Relaxed structures from a DFT study of N on O's site in amorphous In-Ga-Zn oxide (In:Ga:Zn = 10:1:1)

They can include metastable forms and reference structures, such as a clean host or a free molecule. Learned potentials proposed many of the starting structures, and made any amorphous part.

A periodic cell (Ga6In60O105Zn6), relaxed in r2SCAN:
177
Lattice="13.3139 0 0 0 13.3139 0 0 0 13.3139" pbc="T T T"
O 10.851 7.539 0.013
In 6.26 3.429 0.125
Zn 11.094 5.396 0.243
O 2.336 4.706 0.262
In 6.767 9.674 0.333
In 6.527 6.693 0.368
O 1.849 2.17 0.627
O 8.649 10.616 0.637
In 8.153 12.649 0.649
O 6.165 11.656 0.715
O 10.049 0.113 0.925
O 5.082 5.223 0.918
O 4.742 2.229 0.976
In 10.191 9.343 0.998
In 2.979 9.372 0.953
O 5.18 8.482 1.106
In 13.195 11.209 1.099
O 9.637 2.956 1.582
In 1.847 6.293 1.611
Ga 8.646 4.595 1.659
In 0.239 1.438 1.778
O 10.324 5.432 1.932
O 13.22 7.175 1.942
In 3.009 3.317 1.981
O 7.067 3.558 2.211
O 1.335 10.226 2.219
O 11.405 10.676 2.171
O 7.097 0.292 2.312
O 7.595 6.154 2.253
O 12.955 12.92 2.343
In 5.235 12.215 2.438
O 3.885 10.626 2.531
O 2.723 7.986 2.612
In 10.859 12.696 2.729
In 5.822 1.986 2.881
O 9.83 8.502 2.92
O 12.313 2.674 3.026
O 1.959 4.839 3.035
In 11.314 6.903 2.996
In 5.868 5.163 3.081
Ga 10.469 2.647 3.171
O 4.339 0.55 3.26
In 4.745 8.513 3.3
O 1.708 1.961 3.444
O 4.455 3.607 3.481
O 6.788 8.68 3.553
In 0.875 8.382 3.685
Ga 2.45 10.809 3.804
O 9.163 11.467 3.788
O 9.977 0.959 3.869
O 4.651 6.545 4.037
In 8.277 7.095 4.001
In 10.961 10.061 4.2
In 7.919 0.018 4.253
O 12.234 8.273 4.302
O 6.265 11.74 4.274
Ga 2.959 0.933 4.388
O 9.661 3.663 4.47
O 2.205 12.535 4.535
In 7.751 10.171 4.569
O 6.814 1.882 4.747
In 0.289 3.043 4.693
O 10.2 6.307 4.672
In 3.231 5.218 4.756
O 11.643 12.151 4.751
O 7.09 5.422 4.916
O 1.029 10.147 4.926
O 3.874 9.798 4.956
Zn 7.853 3.579 5.111
O 1.847 7.128 5.263
In 0.273 12.531 5.31
O 12.454 4.636 5.485
O 8.642 8.463 5.585
O 12.876 1.252 5.766
O 1.722 4.202 5.755
Ga 10.639 4.543 5.785
In 10.674 0.476 5.897
O 3.48 1.661 5.954
In 5.145 11.273 6.056
O 8.677 13.285 6.167
O 4.504 4.179 6.334
In 10.643 7.664 6.292
O 11.126 9.762 6.256
In 5.526 2.019 6.452
In 0.558 5.877 6.539
In 3.065 8.519 6.462
O 7.08 10.481 6.631
In 6.016 5.495 6.841
O 10.53 2.748 6.946
In 13.109 9.641 6.904
O 5.733 13.081 6.933
O 7.277 3.491 6.996
Zn 2.804 3.192 7.068
O 10.283 5.698 7.139
O 12.661 7.503 7.133
O 4.545 7.242 7.174
O 0.349 11.729 7.262
In 7.717 8.645 7.492
O 4.106 10.497 7.697
In 12.351 2.01 7.838
O 1.652 9.242 7.783
In 7.703 12.415 7.757
O 11.194 0.192 7.91
O 0.861 2.922 7.998
O 2.104 5.998 8.017
O 7.374 6.591 7.992
O 9.658 8.206 8.226
In 8.761 2.794 8.281
In 2.199 11.234 8.383
O 2.784 13.257 8.352
O 5.399 1.837 8.511
Ga 3.659 6.619 8.772
Zn 12.663 12.405 8.786
In 9.362 6.145 8.874
O 9.16 11.451 8.992
In 4.779 13.23 9
O 8.44 0.848 9.055
O 12.893 5.449 9.051
O 5.125 5.459 9.118
O 12.198 9.573 9.054
Zn 10.297 9.882 9.055
O 3.08 3.248 9.171
In 12.549 7.494 9.29
In 1.824 1.495 9.369
O 6.849 8.935 9.39
O 6.428 11.843 9.371
In 1.456 4.615 9.496
O 13.155 0.881 9.574
O 9.844 4.113 9.578
In 5.069 10.044 9.595
Zn 10.139 13.175 9.684
In 5.117 3.434 9.753
O 3.92 8.241 9.787
In 6.342 6.972 10.018
O 7.245 3.252 10.052
O 1.098 11.274 10.144
O 10.907 6.682 10.42
O 3.957 11.67 10.38
O 11.671 12.048 10.463
In 11.746 4.631 10.641
O 2.676 6.03 10.679
O 8.218 6.266 10.702
In 7.969 10.823 10.671
O 0.265 3.47 10.846
In 7.384 1.185 10.855
O 0.303 8.21 11.007
O 9.634 9.601 10.987
In 12.751 10.343 11.039
O 5.313 0.788 11.134
O 10.536 1.133 11.247
In 2.408 8.184 11.241
O 2.162 0.915 11.32
In 8.557 4.205 11.374
In 12.528 0.47 11.573
In 9.478 7.691 11.696
O 6.158 10.202 11.659
In 2.252 12.054 11.748
O 4.695 3.481 11.846
O 5.444 6.688 11.865
O 7.684 12.641 11.879
In 5.382 12.145 12.051
O 10.473 4.061 12.265
In 3.874 5.394 12.318
O 2.711 10.003 12.338
In 3.685 1.489 12.595
O 7.944 2.283 12.573
O 12.834 5.477 12.737
O 0.312 12.324 12.686
In 0.618 3.607 12.844
In 13.022 7.651 13.05
In 10.198 1.982 13.128
O 12.433 9.736 13.056
O 7.825 4.929 13.24
O 8 8.052 13.171
O 3.705 12.755 13.179
O 12.481 1.977 13.267
O 1.946 7.598 13.267
